Relaxed structures from a DFT study of these cases:
- an O vacancy near the interface of amorphous Al2O3 on amorphous In3GaZn2O8
- an O vacancy with added H near the interface of amorphous Al2O3 on amorphous In3GaZn2O8

They can include metastable forms and reference structures, such as a clean host or a free molecule. Learned potentials proposed many of the starting structures, and made any amorphous part.

A periodic cell (Al52Ga10HIn30O157Zn20, charge +1), relaxed in HSE06:
270
Lattice="11 0 0 0 11 0 0 0 26.1985" pbc="T T T"
O 7.539 9.474 0.243
O 0.323 10.062 0.206
In 8.245 3.524 0.388
In 2.582 3.766 0.648
O 5.538 7.182 0.603
Zn 6.924 0.231 0.8
Zn 3.593 0.35 0.764
O 9.241 5.17 1.021
Ga 5.742 5.301 1.04
O 5.993 3.203 1.137
In 3.474 7.471 1.09
O 1.322 7.718 1.141
In 9.386 9.106 1.069
O 3.871 5.231 1.412
In 0.093 6.026 1.397
Zn 0.062 2.434 1.601
O 9.193 2.26 1.7
O 3.271 9.681 1.737
O 3.303 2.051 1.905
Zn 1.336 9.717 1.946
O 1.057 3.983 2.272
O 5.859 0.135 2.435
O 9.454 7.503 2.392
O 0.87 0.808 2.558
O 8.857 10.512 2.574
Zn 8.466 5.738 2.712
In 5.354 2.139 2.769
O 6.527 5.673 2.752
O 3.937 7.276 3.145
Zn 4.127 5.184 3.412
Ga 10.332 0.113 3.477
Ga 2.346 1.56 3.459
Zn 8.881 2.729 3.523
O 0.562 6.512 3.598
O 0.243 9.458 3.625
In 4.273 9.465 3.559
O 7.165 1.989 3.933
O 9.44 4.51 4.018
Ga 10.199 7.75 4.093
In 7.266 10.72 4.138
O 4.725 3.516 4.185
Zn 2.309 7.114 4.243
O 6.131 8.958 4.226
O 3.53 0.37 4.263
In 0.647 4.449 4.303
O 10.038 1.492 4.605
In 6.421 6.917 4.562
O 2.664 5.289 4.83
O 1.777 2.591 4.881
O 8.532 7.156 4.984
O 2.919 8.71 5.187
Zn 1.168 9.51 5.377
In 6.325 2.914 5.603
O 8.8 10.2 5.607
O 6.857 5.015 5.689
O 10.82 8.124 5.879
Zn 4.346 0.571 5.991
O 6.367 0.556 5.974
In 8.958 5.002 6.044
In 3.125 3.89 6.192
O 0.099 4.87 6.281
O 5.169 6.934 6.256
In 9.15 1.081 6.471
Zn 1.176 1.604 6.516
O 4.534 2.429 6.624
O 8.117 2.978 6.767
In 8.861 8.419 6.797
O 1.209 10.67 6.874
Zn 0.356 6.595 7.037
In 3.856 8.236 7.042
Zn 5.852 5.473 7.318
O 10.613 2.012 7.498
O 4.35 10.279 7.481
O 9.333 6.445 7.631
O 2.126 2.858 7.745
O 1.761 7.79 7.835
O 7.177 8.789 7.952
In 6.475 10.801 7.95
O 4.172 4.743 8.115
Ga 0.917 9.498 8.223
O 8.367 0.597 8.406
In 4 2.596 8.709
O 10.179 9.197 8.809
O 5.942 1.727 8.933
In 7.769 2.792 8.862
O 6.811 4.854 8.96
In 0.366 3.013 9.093
Zn 8.645 5.608 9.239
O 4.335 8.055 9.169
In 3.954 10.156 9.577
O 9.436 3.851 9.717
Zn 2.215 7.516 9.757
In 6.514 8.169 9.807
O 1.869 9.663 9.831
O 3.298 1.055 9.938
In 4.834 5.24 10.079
In 9.295 0.121 10.181
O 5.983 10.181 10.16
O 10.912 1.324 10.347
Ga 10.091 8.092 10.338
O 1.785 3.787 10.392
O 8.447 7.226 10.385
O 0.463 6.937 10.592
Zn 1.571 0.474 10.679
O 4.589 3.286 10.74
Zn 5.931 1.632 10.927
O 7.957 1.688 10.899
O 3.138 6.341 11.001
O 5.915 6.646 11.167
O 9.811 9.545 11.525
Ga 2.962 2.909 11.614
In 1.327 5.357 11.779
In 9.195 2.996 11.893
Zn 7.782 6.423 12.114
In 4.259 7.679 12.161
O 2.123 1.414 12.313
O 10.809 4.06 12.445
O 7.904 4.573 12.597
O 5.315 1.29 12.735
O 5.907 8.676 12.84
O 2.873 4.244 12.868
Zn 5.545 10.479 12.986
O 10.02 1.456 13.302
Ga 9.871 9.006 13.313
O 8.551 7.685 13.435
In 2.41 9.547 13.453
Ga 0.839 1.494 13.601
O 0.57 8.413 13.77
H 2.737 6.474 13.904
O 0.901 5.76 13.998
O 3.466 7.101 14.02
Al 10.976 4.284 14.167
Ga 5.918 2.088 14.268
O 5.678 3.917 14.29
Al 7.529 4.258 14.292
Zn 3.841 4.426 14.444
O 7.722 2.457 14.474
O 1.329 10.988 14.529
In 7.034 8.494 14.619
O 0.942 2.934 14.741
O 6.445 10.508 14.745
O 9.406 9.972 14.834
O 9.439 4.562 14.997
Al 0.663 7.147 15.003
In 9.142 1.099 15.215
O 7.261 5.719 15.384
O 2.982 9.262 15.556
O 10.124 7.285 15.873
Al 3.599 7.583 15.945
O 5.272 1.577 15.967
O 4.02 5.733 16.048
Al 8.941 5.965 15.989
O 5.562 7.66 15.962
O 1.879 6.844 16.217
Al 1.821 10.486 16.201
O 3.007 3.502 16.296
Al 9.707 9.006 16.318
Al 6.186 0.083 16.368
Al 5.751 5.831 16.436
Al 1.215 2.628 16.509
O 8.018 8.507 16.616
O 10.38 2.081 16.675
Al 2.347 5.163 16.747
O 7.868 0.414 16.834
O 2.034 1.109 16.853
O 0.277 9.704 16.906
Al 4.539 2.864 16.991
O 0.638 4.313 17.041
O 5.748 4.159 17.256
Al 9.788 3.576 17.433
O 5.466 9.839 17.392
O 8.886 5.15 17.549
Al 6.504 8.27 17.507
O 8.057 2.887 17.873
O 3.807 7.763 17.879
O 6.61 6.414 17.977
Al 7.268 4.446 18.144
O 2.585 10.234 18.154
Al 7.925 1.237 18.387
Al 4.078 9.407 18.381
O 4.185 2.017 18.464
O 2.517 5.304 18.489
Al 0.82 9.624 18.642
Al 2.52 1.111 18.694
O 1.423 2.573 18.783
Al 2.676 6.965 18.981
Al 1.082 4.371 19.12
O 6.455 0.615 19.162
O 10.215 3.505 19.212
O 1.305 8.015 19.166
O 6.786 8.553 19.255
O 10.134 9.111 19.254
O 9.34 0.896 19.387
O 0.804 0.21 19.537
Al 10.896 1.853 19.544
O 0.019 5.771 19.456
Al 7.19 6.825 19.708
O 7.488 4.769 19.888
Al 10.644 7.46 19.913
Al 5.052 1.555 19.977
Al 9.417 5.066 19.972
O 8.903 6.835 20.035
O 4.507 9.376 20.151
Al 6.356 10.008 20.306
Al 9.466 10.357 20.266
O 3.332 0.873 20.391
O 3.409 6.798 20.567
O 1.814 4.322 20.915
O 5.907 6.412 20.883
O 5.888 2.858 20.968
O 7.955 10.23 21.066
O 0.448 1.903 21.27
Al 6.108 4.658 21.337
Al 4.806 7.784 21.316
O 5.55 0.392 21.387
Al 0.949 0.191 21.454
Al 3.772 10.493 21.491
O 9.815 4.656 21.642
O 0.129 7.445 21.625
O 2.061 9.828 21.551
Al 2.917 5.511 21.659
O 10.405 10.411 21.728
O 6.146 8.82 21.961
Al 1.349 3.105 22.102
O 4.334 4.588 22.221
Al 6.487 1.706 22.304
Al 1.674 8.166 22.396
Al 0.084 5.772 22.53
O 3.6 8.291 22.589
O 8.144 2.311 22.693
Al 7.533 9.599 22.658
O 7.154 4.868 22.838
O 1.857 6.318 22.811
O 2.736 2.422 23.017
Al 8.794 4.114 22.986
O 0.611 4.059 23.336
O 3.957 10.931 23.292
O 0.99 0.419 23.427
Al 10.428 10.012 23.426
Al 4.118 3.404 23.521
O 8.953 8.918 23.466
O 7.006 0.102 23.561
O 5.559 2.39 23.689
O 9.785 5.901 23.768
Al 2.619 0.861 23.879
O 0.712 8.812 23.862
O 4.976 6.459 24.073
Al 6.518 5.779 24.237
Al 4.109 7.921 24.216
Al 8.518 1.514 24.256
Al 5.388 10.82 24.34
Al 9.214 7.396 24.412
O 9.806 0.33 24.557
O 9.319 3.368 24.603
O 7.519 7.135 24.831
O 5.351 9.116 24.808
Al 0.053 3.836 24.966
O 3.992 3.393 25.301
O 2.783 8.053 25.348
Al 0.503 0.597 25.355
O 2.319 0.604 25.55
O 7.437 1.795 25.647
Al 5.665 2.583 25.592
O 6.577 4.638 25.587
Al 0.983 8.41 25.621
O 5.168 0.766 25.829
O 0.431 2.316 25.846
O 10.227 7.775 25.797
Al 6.511 8.224 25.811
O 1.003 4.928 25.975

A periodic cell (Al52Ga10In30O158Zn20), relaxed in r2SCAN:
270
Lattice="11 0 0 0 11 0 0 0 26.1985" pbc="T T T"
O 7.523 9.479 0.204
O 0.298 10.126 0.15
In 8.186 3.498 0.371
In 2.52 3.725 0.642
O 5.537 7.119 0.566
Zn 3.554 0.343 0.715
Zn 6.906 0.24 0.811
Ga 5.684 5.232 1.038
O 9.119 5.198 0.956
In 3.464 7.463 1.071
O 1.317 7.823 1.13
In 9.373 9.213 1.089
O 5.933 3.17 1.165
In 10.896 6.257 1.259
O 3.806 5.219 1.384
Zn 10.985 2.339 1.538
O 9.132 2.239 1.685
O 3.267 9.681 1.654
O 3.338 2.01 1.79
Zn 1.331 9.78 1.932
O 9.324 7.52 2.341
O 5.853 0.067 2.423
O 1.256 3.486 2.438
O 0.836 0.715 2.542
O 8.792 10.59 2.567
Zn 8.371 5.706 2.689
In 5.249 2.071 2.83
O 6.439 5.614 2.772
O 3.979 7.285 3.106
Ga 2.233 1.744 3.318
Zn 4.166 5.248 3.395
O 0.497 6.448 3.42
Ga 10.287 0.11 3.518
Zn 8.845 2.717 3.519
O 0.106 9.397 3.524
In 4.309 9.598 3.464
O 7.111 2.009 3.9
O 9.385 4.515 3.956
Ga 10.14 7.687 4.041
O 3.645 0.616 4.142
Zn 2.253 7.136 4.07
O 4.657 3.549 4.246
In 0.599 4.423 4.247
In 7.259 10.73 4.162
O 6.082 8.992 4.331
O 10 1.512 4.626
In 6.384 6.933 4.59
O 2.595 5.34 4.739
O 1.746 2.545 4.915
O 2.853 8.804 4.921
O 8.516 7.142 4.971
Zn 1.081 9.514 5.218
In 6.381 2.938 5.627
O 8.832 10.184 5.614
O 6.798 5.039 5.775
O 10.9 8.017 5.784
O 6.327 0.61 5.949
In 3.177 3.811 5.949
Zn 4.283 0.667 5.974
In 8.93 5.025 6.018
O 0.06 4.803 6.236
O 5.125 6.966 6.299
Zn 1.262 1.532 6.532
In 9.185 1.029 6.553
O 1.325 10.588 6.719
O 4.647 2.536 6.801
O 8.223 2.973 6.761
In 3.787 8.378 6.773
In 8.98 8.417 6.844
Zn 0.422 6.522 6.977
Zn 5.754 5.524 7.408
O 4.249 10.299 7.415
O 2.117 3.022 7.615
O 9.37 6.427 7.582
O 10.741 1.688 7.657
O 1.968 7.676 7.75
In 6.403 10.739 7.849
O 7.284 8.848 8.012
Ga 1.031 9.424 8.103
O 8.217 0.686 8.506
O 4.103 5.058 8.46
O 10.32 8.972 8.627
In 3.876 2.76 8.769
In 7.942 2.835 8.882
O 6.921 4.759 8.937
In 0.402 3.013 9.037
Zn 8.777 5.684 9.239
Zn 2.605 6.479 9.21
O 5.407 0.968 9.287
O 1.773 9.948 9.648
In 3.805 10.53 9.64
O 9.588 3.967 9.699
O 4.904 8.7 9.763
O 2.789 1.415 9.967
In 7.039 8.378 10.016
O 1.766 3.811 10.348
In 5.274 5.091 10.323
O 0.823 6.803 10.342
Ga 10.526 8.105 10.293
In 8.912 0.163 10.543
O 8.866 7.21 10.47
O 10.535 1.514 10.559
Zn 1.125 0.43 10.677
O 4.616 3.198 10.78
O 7.811 2.053 10.891
O 3.455 6.145 10.971
Zn 5.92 1.716 11.05
O 6.335 6.67 11.189
O 7.27 10.065 11.261
Ga 2.831 2.673 11.509
In 4.54 7.773 11.637
O 10.278 9.529 11.557
In 1.514 5.361 11.72
In 9.407 3.116 11.817
O 2.759 8.893 11.803
O 3.632 10.192 11.874
Zn 8.111 6.364 12.136
O 1.873 1.256 12.346
O 7.966 4.534 12.615
O 10.826 4.467 12.604
O 5.276 1.204 12.79
O 2.747 4.015 12.833
Zn 5.891 10.373 12.76
O 9.888 1.519 13.323
O 5.346 8.551 13.316
Ga 9.976 8.959 13.307
O 8.581 7.724 13.455
In 2.334 9.687 13.612
Ga 0.692 1.449 13.675
O 0.661 8.23 13.839
O 5.616 3.946 14.232
Ga 5.848 2.094 14.253
Al 0.005 4.318 14.332
Al 7.498 4.253 14.29
Zn 3.738 4.384 14.35
O 7.626 2.487 14.624
In 6.98 8.438 14.597
O 6.586 10.52 14.693
O 1.19 10.972 14.675
O 0.826 2.852 14.819
O 1.192 5.516 14.82
O 9.493 9.954 14.828
O 9.41 4.577 15.067
In 9.035 1.065 15.233
Al 0.723 7.155 15.225
O 7.214 5.764 15.352
O 3.04 9.322 15.56
O 3.922 5.912 15.739
O 5.196 1.563 15.963
Al 8.888 5.991 16.028
O 10.12 7.278 15.957
O 5.528 7.699 16.054
Al 3.635 7.716 16.18
Al 6.156 0.073 16.296
O 2.946 3.574 16.253
Al 5.665 5.859 16.347
Al 9.684 9.012 16.332
Al 1.797 10.492 16.318
Al 2.168 5.251 16.524
O 1.914 7.146 16.497
Al 1.125 2.617 16.586
O 8 8.488 16.62
O 10.293 2.033 16.767
O 7.815 0.377 16.877
O 2.032 1.136 16.891
Al 4.443 2.88 16.956
O 0.253 9.696 16.966
O 0.508 4.288 17.119
O 5.624 4.224 17.194
Al 9.678 3.568 17.448
O 5.435 9.876 17.39
Al 6.492 8.287 17.532
O 8.796 5.156 17.578
O 7.919 2.895 17.88
O 6.557 6.408 17.983
O 3.877 7.804 17.998
Al 7.155 4.484 18.132
O 2.557 10.217 18.157
O 2.46 5.325 18.338
Al 7.85 1.239 18.404
Al 4.089 9.471 18.448
O 4.134 2.057 18.468
Al 2.475 1.136 18.722
Al 0.77 9.612 18.699
O 1.356 2.581 18.781
Al 2.619 6.956 18.928
Al 1.048 4.399 19.037
O 6.4 0.599 19.21
O 10.097 3.491 19.24
O 1.269 8.018 19.231
O 6.763 8.57 19.276
O 10.082 9.102 19.29
O 9.268 0.889 19.412
O 0.767 0.223 19.541
Al 10.819 1.863 19.541
O 10.969 5.765 19.469
Al 7.145 6.824 19.71
O 7.416 4.762 19.894
Al 10.595 7.448 19.946
Al 5.002 1.558 19.971
Al 9.364 5.05 19.992
O 8.853 6.825 20.065
O 4.482 9.391 20.195
Al 9.402 10.354 20.287
O 3.297 0.861 20.387
Al 6.324 10.011 20.352
O 3.371 6.785 20.525
O 1.784 4.322 20.866
O 5.864 6.417 20.882
O 5.836 2.852 20.951
O 7.913 10.226 21.12
O 0.384 1.921 21.268
Al 6.052 4.659 21.311
Al 4.759 7.773 21.308
O 5.491 0.384 21.422
Al 0.897 0.21 21.471
O 2.01 9.835 21.544
Al 3.724 10.483 21.524
Al 2.883 5.505 21.616
O 9.745 4.679 21.699
O 0.072 7.436 21.659
O 10.364 10.406 21.734
O 6.11 8.797 21.984
Al 1.325 3.115 22.075
O 4.3 4.584 22.18
Al 6.405 1.7 22.282
Al 1.641 8.165 22.39
O 8.09 2.213 22.636
Al 0.077 5.766 22.573
O 3.565 8.305 22.572
Al 7.499 9.551 22.697
O 7.116 4.822 22.811
O 1.857 6.323 22.79
O 2.731 2.411 22.945
Al 8.684 3.944 22.904
O 0.637 4.065 23.343
O 3.911 10.908 23.323
O 0.963 0.445 23.409
Al 10.387 9.988 23.426
Al 4.083 3.414 23.495
O 8.933 8.872 23.485
O 6.985 0.064 23.602
O 5.527 2.397 23.674
Al 2.594 0.894 23.872
O 9.971 5.915 23.95
O 0.695 8.826 23.857
O 4.964 6.437 24.005
Al 8.404 1.407 24.232
Al 6.493 5.735 24.224
Al 4.096 7.896 24.191
Al 5.353 10.78 24.362
O 9.755 0.31 24.524
O 9.228 3.374 24.538
Al 9.223 7.373 24.463
O 7.518 7.074 24.827
O 5.346 9.072 24.801
Al 10.93 3.961 24.944
Al 0.447 0.662 25.304
O 3.927 3.394 25.266
O 2.769 8.047 25.312
O 2.262 0.696 25.54
O 6.485 4.554 25.539
O 7.388 1.765 25.644
Al 5.606 2.594 25.596
Al 0.997 8.489 25.616
O 5.128 0.762 25.809
O 0.321 2.375 25.785
O 10.219 7.815 25.85
Al 6.516 8.188 25.815
O 0.889 4.929 26.108
